Relaxed surfaces of ZrAsTe (Immm)

Miller indices refer to the conventional cell with roughly a = 3.7 Å, b = 5.6 Å, c = 13.6 Å. A slab's termination, or an adsorbate's site, needn't be the most stable one. Unless it was free, the lattice is the bulk crystal's, which may come from another functional.

A (011) slab with Te4 beyond the crystal's formula (4 As, 8 Te and 4 Zr atoms), relaxed in r2SCAN+rVV10:
16
Lattice="3.7524 0 0 1.8762 7.2804 0 0 0 33.7352" pbc="T T F"
Te 3.752 3.108 9.671
Te 1.876 4.961 10.631
Te 3.752 6.891 12.593
As 3.752 2.828 13.116
Zr 1.876 4.845 13.666
Zr 1.876 1.731 14.896
As 3.752 3.746 15.43
Te 1.876 6.92 15.805
Te 1.876 1.884 17.93
As 3.752 5.058 18.305
Zr 1.876 7.073 18.839
Zr 1.876 3.959 20.069
As 3.752 5.976 20.619
Te 3.752 1.913 21.142
Te 1.876 3.843 23.104
Te 3.752 5.696 24.065

A (011) slab with As2Te6 beyond the crystal's formula (10 As, 14 Te and 8 Zr atoms), relaxed in r2SCAN+rVV10:
32
Lattice="3.7524 0 0 0 14.5607 0 0 0 33.7352" pbc="T T F"
Te 1.876 10.61 9.591
Te 1.876 4.286 10.612
Te 0 12.41 10.637
As 0 2.412 10.769
Te 0 6.878 12.612
Te 1.876 14.276 12.664
As 1.876 10.177 13.071
As 0 2.811 13.202
Zr 1.876 4.864 13.728
Zr 0 12.188 13.669
Zr 0 9.038 14.827
Zr 1.876 1.814 15.001
As 1.876 11.05 15.398
As 0 3.93 15.684
Te 1.876 6.975 15.763
Te 0 14.25 15.848
Te 0 9.115 17.887
Te 1.876 1.83 17.972
As 0 4.874 18.051
As 1.876 12.315 18.337
Zr 1.876 6.99 18.735
Zr 0 14.327 18.908
Zr 1.876 3.94 20.007
Zr 0 11.177 20.066
As 0 5.993 20.533
As 1.876 13.188 20.664
Te 0 1.927 21.123
Te 1.876 9.089 21.071
As 0 6.392 22.966
Te 1.876 4.518 23.123
Te 0 10.955 23.099
Te 1.876 12.755 24.144

A (011) slab with Te4 beyond the crystal's formula (8 As, 12 Te and 8 Zr atoms), relaxed in r2SCAN+rVV10:
28
Lattice="3.7524 0 0 0 14.5607 0 0 0 33.7352" pbc="T T F"
Te 1.876 10.325 9.693
Te 0 12.18 10.646
Te 0 6.897 12.564
Te 1.876 14.122 12.6
As 0 2.903 13.048
As 1.876 10.057 13.13
Zr 1.876 4.963 13.72
Zr 0 12.079 13.686
Zr 1.876 1.746 14.814
Zr 0 8.937 14.889
As 0 3.755 15.351
As 1.876 10.972 15.443
Te 0 14.224 15.772
Te 1.876 6.896 15.899
Te 1.876 1.909 17.836
Te 0 9.141 17.963
As 1.876 12.393 18.292
As 0 5.049 18.384
Zr 0 14.428 18.846
Zr 1.876 7.058 18.921
Zr 1.876 3.841 20.016
Zr 0 11.286 20.049
As 1.876 13.308 20.605
As 0 5.901 20.687
Te 1.876 9.243 21.135
Te 0 1.907 21.171
Te 0 11.185 23.089
Te 1.876 13.04 24.042

A (011) slab with As2Te2 beyond the crystal's formula (10 As, 10 Te and 8 Zr atoms), relaxed in r2SCAN+rVV10:
28
Lattice="3.7524 0 0 0 14.5607 0 0 0 28.3606" pbc="T T F"
Te 1.876 2.018 7.944
As 0 0.143 8.113
Te 0 4.643 9.917
Te 1.876 12.08 9.945
As 1.876 8.061 10.33
As 0 0.568 10.538
Zr 1.876 2.631 11.049
Zr 0 10.106 11.043
Zr 0 6.859 12.069
Zr 1.876 14.119 12.326
As 1.876 8.868 12.653
As 0 1.707 13.006
Te 1.876 4.796 13.038
Te 0 12.029 13.249
Te 0 6.934 15.112
Te 1.876 14.167 15.323
As 0 2.695 15.355
As 1.876 10.095 15.708
Zr 1.876 4.844 16.035
Zr 0 12.104 16.292
Zr 1.876 1.771 17.311
Zr 0 8.857 17.317
As 0 3.834 17.823
As 1.876 10.902 18.031
Te 1.876 6.883 18.416
Te 0 14.32 18.443
As 0 4.259 20.248
Te 1.876 2.384 20.416

A (011) slab with As2Te2 beyond the crystal's formula (6 As, 6 Te and 4 Zr atoms), relaxed in r2SCAN+rVV10:
16
Lattice="3.7524 0 0 1.8762 7.2804 0 0 0 28.3606" pbc="T T F"
Te 1.876 2.202 7.916
As 3.752 0.329 8.048
Te 3.752 4.793 9.986
As 3.752 0.683 10.487
Zr 1.876 2.735 11.051
Zr 3.752 6.928 12.259
As 3.752 1.758 12.985
Te 1.876 4.827 13.115
Te 3.752 6.855 15.245
As 3.752 2.644 15.375
Zr 1.876 4.755 16.102
Zr 1.876 1.667 17.309
As 3.752 3.719 17.874
Te 1.876 6.889 18.374
As 3.752 4.073 20.313
Te 1.876 2.2 20.444

A (011) slab (6 As, 6 Te and 6 Zr atoms), relaxed in r2SCAN+rVV10:
18
Lattice="3.7524 0 0 1.8762 7.2804 0 0 0 28.5194" pbc="T T F"
Te 3.752 4.644 7.348
As 3.752 0.643 7.85
Zr 1.876 2.703 8.503
Zr 3.752 6.758 9.614
As 3.752 1.509 10.153
Te 1.876 4.71 10.622
Te 3.752 6.952 12.694
As 3.752 2.826 13.12
Zr 1.876 4.855 13.627
Zr 1.876 1.748 14.893
As 3.752 3.777 15.399
Te 1.876 6.931 15.825
Te 1.876 1.893 17.897
As 3.752 5.094 18.366
Zr 1.876 7.125 18.906
Zr 1.876 3.9 20.016
As 3.752 5.96 20.67
Te 3.752 1.959 21.171

A (011) slab with As2Te4 beyond the crystal's formula (10 As, 12 Te and 8 Zr atoms), relaxed in r2SCAN+rVV10:
30
Lattice="7.5048 0 0 1.8762 7.2804 0 0 0 28.3606" pbc="T T F"
Te 1.438 2.165 7.946
Te 6.086 2.183 7.921
As 1.867 7.23 8.08
Te 3.743 4.711 9.908
Te 7.507 4.841 10.055
As 3.746 0.629 10.373
As 7.498 0.554 10.518
Zr 1.834 2.671 10.979
Zr 5.657 2.664 10.957
Zr 3.762 6.831 12.208
Zr 7.501 6.863 12.263
As 3.744 1.642 12.748
As 7.511 1.696 12.922
Te 5.626 4.742 13.097
Te 1.878 4.758 13.139
Te 3.75 6.925 15.222
Te 7.507 6.941 15.264
As 3.746 2.706 15.438
As 7.514 2.76 15.613
Zr 5.633 4.819 16.098
Zr 1.867 4.851 16.152
Zr 1.918 1.731 17.382
Zr 5.6 1.738 17.404
As 3.759 3.848 17.842
As 7.512 3.773 17.988
Te 5.626 6.841 18.306
Te 1.886 6.972 18.452
As 3.761 4.452 20.281
Te 2.314 2.237 20.414
Te 5.171 2.219 20.44

A (011) slab with As4Te2 beyond the crystal's formula (12 As, 10 Te and 8 Zr atoms), relaxed in r2SCAN+rVV10:
30
Lattice="7.5048 0 0 1.8762 7.2804 0 0 0 28.3606" pbc="T T F"
Te 1.889 2.547 7.94
As 0.649 0.225 8.051
As 3.114 0.218 8.057
Te 7.456 4.758 9.991
Te 3.793 4.739 10.067
As 3.713 0.714 10.413
As 7.544 0.706 10.408
Zr 5.632 2.737 11.102
Zr 1.869 2.75 11.065
Zr 7.499 6.9 12.202
Zr 3.758 6.955 12.274
As 3.745 1.739 12.987
As 7.512 1.74 12.982
Te 1.876 4.838 13.11
Te 5.63 4.831 13.153
Te 7.504 6.851 15.207
Te 3.753 6.844 15.251
As 3.746 2.663 15.379
As 7.513 2.663 15.374
Zr 1.871 4.728 16.087
Zr 5.635 4.783 16.158
Zr 1.883 1.652 17.296
Zr 5.625 1.665 17.258
As 7.544 3.688 17.948
As 3.714 3.697 17.952
Te 1.835 6.944 18.293
Te 5.677 6.924 18.369
As 3.104 4.177 20.31
As 8.143 4.185 20.304
Te 1.863 1.855 20.421
